Relaxed structures: C2/m As2Te3(100) on Fm-3m K2Te(111)

3 cells of As2Te3(100) on 4 of K2Te(111), with [001] along [1-21]; the film is strained by −0.6% and −4.7% in the plane and +2.0% along its normal. The learned potential PET-MAD placed the film on the substrate, for up to three pairs of terminations. DFT then relaxed up to 6 Å on each side of the interface, with the rest of the substrate held and the rest of the film rigid, and the same atoms of each slab alone.

The interface (48 As, 32 K and 88 Te atoms), relaxed in r2SCAN+rVV10:
168
Lattice="0 9.9585 0 -11.4991 0 0 0 0 61.44" pbc="T T F"
K -5.751 3.322 6.97
K -0.001 3.322 6.97
K -8.625 8.302 6.97
K -2.876 8.302 6.97
Te -5.75 0.001 8.076
Te 0 0.001 8.076
Te -8.624 4.98 8.076
Te -2.875 4.98 8.076
K -8.616 1.669 9.289
K -2.867 1.669 9.289
K -11.491 6.648 9.289
K -5.741 6.648 9.289
K -5.75 0 11.623
K 0 0 11.623
K -8.624 4.979 11.623
K -2.875 4.979 11.623
Te -8.624 1.66 12.796
Te -2.875 1.66 12.796
Te -5.75 6.639 12.796
Te 0 6.639 12.796
K -5.75 3.32 13.97
K 0 3.32 13.97
K -8.624 8.299 13.97
K -2.875 8.299 13.97
K -8.624 1.66 16.317
K -2.875 1.66 16.317
K -5.75 6.639 16.317
K 0 6.639 16.317
Te -5.75 3.32 17.491
Te 0 3.32 17.491
Te -8.624 8.299 17.491
Te -2.875 8.299 17.491
K -5.75 0 18.664
K 0 0 18.664
K -8.624 4.979 18.664
K -2.875 4.979 18.664
K -8.622 8.296 20.958
K -2.877 8.275 20.99
K -5.732 3.335 21.075
K -0.017 3.332 21.078
Te -5.736 9.948 22.133
Te -0.014 9.948 22.141
Te -8.609 5.031 22.161
Te -2.887 5.004 22.338
K -8.616 1.449 23.258
K -2.886 1.496 23.355
K -11.485 6.773 23.463
K -5.759 6.799 23.489
Te -4.958 3.868 25.45
Te -1.045 3.885 25.467
Te -8.776 3.976 25.559
As -3.005 2.518 26.721
As -10.669 2.494 26.813
As -6.855 2.502 26.784
Te -3.004 7.248 26.926
Te -10.65 7.246 26.975
Te -6.876 7.243 26.968
As -4.932 5.545 28.036
As -1.085 5.54 28.047
As -8.762 5.503 28.111
Te -8.76 0.292 28.436
Te -4.931 0.311 28.41
Te -1.088 0.305 28.412
Te -6.829 3.65 29.147
Te -3.011 3.659 29.076
Te -10.689 3.65 29.171
As -3.009 8.409 29.414
As -10.669 8.406 29.468
As -6.851 8.407 29.461
Te -4.914 6.661 30.516
Te -1.109 6.669 30.525
Te -8.756 6.697 30.581
As -8.761 1.472 30.78
As -4.928 1.454 30.782
As -1.09 1.456 30.779
Te -10.676 9.929 31.962
Te -6.843 9.929 31.962
Te -3.01 9.929 31.962
Te -10.677 4.338 32.986
Te -6.844 4.338 32.986
Te -3.011 4.338 32.986
As -8.759 2.877 34.216
As -4.926 2.877 34.216
As -1.093 2.877 34.216
Te -8.761 7.678 34.406
Te -4.928 7.678 34.406
Te -1.095 7.678 34.406
As -10.676 5.97 35.507
As -6.843 5.97 35.507
As -3.01 5.97 35.507
Te -10.677 0.799 35.821
Te -6.844 0.799 35.821
Te -3.011 0.799 35.821
Te -8.761 4.097 36.573
Te -4.928 4.097 36.573
Te -1.095 4.097 36.573
As -8.759 8.884 36.89
As -4.926 8.884 36.89
As -1.093 8.884 36.89
Te -10.676 7.175 37.99
Te -6.843 7.175 37.99
Te -3.01 7.175 37.99
As -10.677 2.019 38.179
As -6.844 2.019 38.179
As -3.011 2.019 38.179
Te -8.759 0.559 39.409
Te -4.926 0.559 39.409
Te -1.093 0.559 39.409
Te -8.761 4.926 40.433
Te -4.928 4.926 40.433
Te -1.094 4.926 40.433
As -10.675 3.465 41.663
As -6.842 3.465 41.663
As -3.009 3.465 41.663
Te -10.678 8.266 41.853
Te -6.845 8.266 41.853
Te -3.012 8.266 41.853
As -8.76 6.558 42.954
As -4.927 6.558 42.954
As -1.094 6.558 42.954
Te -8.76 1.387 43.268
Te -4.927 1.387 43.268
Te -1.094 1.387 43.268
Te -10.677 4.685 44.02
Te -6.844 4.685 44.02
Te -3.011 4.685 44.02
As -10.676 9.473 44.337
As -6.843 9.473 44.337
As -3.01 9.473 44.337
Te -8.76 7.763 45.437
Te -4.927 7.763 45.437
Te -1.094 7.763 45.437
As -8.761 2.607 45.626
As -4.928 2.607 45.626
As -1.095 2.607 45.626
Te -10.676 1.147 46.856
Te -6.843 1.147 46.856
Te -3.01 1.147 46.856
Te -10.677 5.514 47.88
Te -6.844 5.514 47.88
Te -3.011 5.514 47.88
As -8.759 4.053 49.109
As -4.926 4.053 49.109
As -1.093 4.053 49.109
Te -8.765 8.858 49.355
Te -4.932 8.858 49.355
Te -1.099 8.858 49.355
As -10.683 7.122 50.447
As -6.85 7.122 50.447
As -3.017 7.122 50.447
Te -10.681 1.907 50.849
Te -6.848 1.907 50.849
Te -3.015 1.907 50.849
Te -8.768 5.237 51.459
Te -4.935 5.237 51.459
Te -1.102 5.237 51.459
As -8.766 9.956 51.86
As -4.933 9.956 51.86
As -1.1 9.956 51.86
Te -10.681 8.211 52.959
Te -6.848 8.211 52.959
Te -3.015 8.211 52.959
As -10.681 3.03 53.232
As -6.848 3.03 53.232
As -3.015 3.03 53.232
Te -8.764 1.584 54.438
Te -4.931 1.584 54.438
Te -1.098 1.584 54.438

The strained slab of C2/m As2Te3(100) alone (48 As and 72 Te atoms), relaxed in r2SCAN+rVV10:
120
Lattice="0 9.9585 0 -11.4991 0 0 0 0 43.2" pbc="T T F"
Te -8.758 3.976 7.164
Te -4.926 3.976 7.164
Te -1.092 3.976 7.164
As -10.676 2.536 8.357
As -6.843 2.536 8.357
As -3.01 2.536 8.357
Te -10.675 7.284 8.597
Te -6.842 7.284 8.597
Te -3.009 7.284 8.597
As -8.759 5.566 9.694
As -4.926 5.566 9.694
As -1.093 5.566 9.694
Te -8.758 0.33 10.081
Te -4.925 0.33 10.081
Te -1.092 0.33 10.081
Te -10.675 3.676 10.727
Te -6.842 3.676 10.727
Te -3.009 3.676 10.727
As -10.675 8.408 11.087
As -6.842 8.408 11.087
As -3.009 8.408 11.087
Te -8.758 6.687 12.187
Te -4.925 6.687 12.187
Te -1.092 6.687 12.187
As -8.758 1.475 12.449
As -4.925 1.475 12.449
As -1.092 1.475 12.449
Te -10.674 0.003 13.641
Te -6.841 0.003 13.641
Te -3.008 0.003 13.641
Te -10.675 4.371 14.666
Te -6.842 4.371 14.666
Te -3.009 4.371 14.666
As -8.757 2.91 15.895
As -4.924 2.91 15.895
As -1.091 2.91 15.895
Te -8.76 7.711 16.086
Te -4.927 7.711 16.086
Te -1.094 7.711 16.086
As -10.675 6.003 17.187
As -6.842 6.003 17.187
As -3.009 6.003 17.187
Te -10.675 0.832 17.501
Te -6.842 0.832 17.501
Te -3.009 0.832 17.501
Te -8.759 4.129 18.253
Te -4.926 4.129 18.253
Te -1.093 4.129 18.253
As -8.758 8.917 18.569
As -4.925 8.917 18.569
As -1.091 8.917 18.569
Te -10.675 7.208 19.67
Te -6.842 7.208 19.67
Te -3.009 7.208 19.67
As -10.675 2.051 19.859
As -6.842 2.051 19.859
As -3.009 2.051 19.859
Te -8.758 0.591 21.088
Te -4.925 0.591 21.088
Te -1.092 0.591 21.088
Te -8.759 4.959 22.113
Te -4.926 4.959 22.113
Te -1.093 4.959 22.113
As -10.674 3.498 23.342
As -6.841 3.498 23.342
As -3.008 3.498 23.342
Te -10.676 8.299 23.532
Te -6.843 8.299 23.532
Te -3.01 8.299 23.532
As -8.758 6.591 24.634
As -4.925 6.591 24.634
As -1.092 6.591 24.634
Te -8.759 1.42 24.948
Te -4.926 1.42 24.948
Te -1.093 1.42 24.948
Te -10.676 4.718 25.7
Te -6.843 4.718 25.7
Te -3.01 4.718 25.7
As -10.674 9.505 26.016
As -6.841 9.505 26.016
As -3.008 9.505 26.016
Te -8.758 7.796 27.117
Te -4.925 7.796 27.117
Te -1.092 7.796 27.117
As -8.759 2.64 27.306
As -4.926 2.64 27.306
As -1.093 2.64 27.306
Te -10.674 1.18 28.535
Te -6.841 1.18 28.535
Te -3.008 1.18 28.535
Te -10.675 5.547 29.56
Te -6.842 5.547 29.56
Te -3.009 5.547 29.56
As -8.757 4.086 30.789
As -4.924 4.086 30.789
As -1.091 4.086 30.789
Te -8.764 8.891 31.034
Te -4.931 8.891 31.034
Te -1.098 8.891 31.034
As -10.682 7.154 32.126
As -6.849 7.154 32.126
As -3.016 7.154 32.126
Te -10.68 1.94 32.529
Te -6.846 1.94 32.529
Te -3.014 1.94 32.529
Te -8.766 5.269 33.139
Te -4.933 5.269 33.139
Te -1.1 5.269 33.139
As -8.764 0.03 33.539
As -4.931 0.03 33.539
As -1.098 0.03 33.539
Te -10.68 8.244 34.639
Te -6.846 8.244 34.639
Te -3.014 8.244 34.639
As -10.68 3.063 34.911
As -6.846 3.063 34.911
As -3.013 3.063 34.911
Te -8.762 1.617 36.118
Te -4.929 1.617 36.118
Te -1.096 1.617 36.118
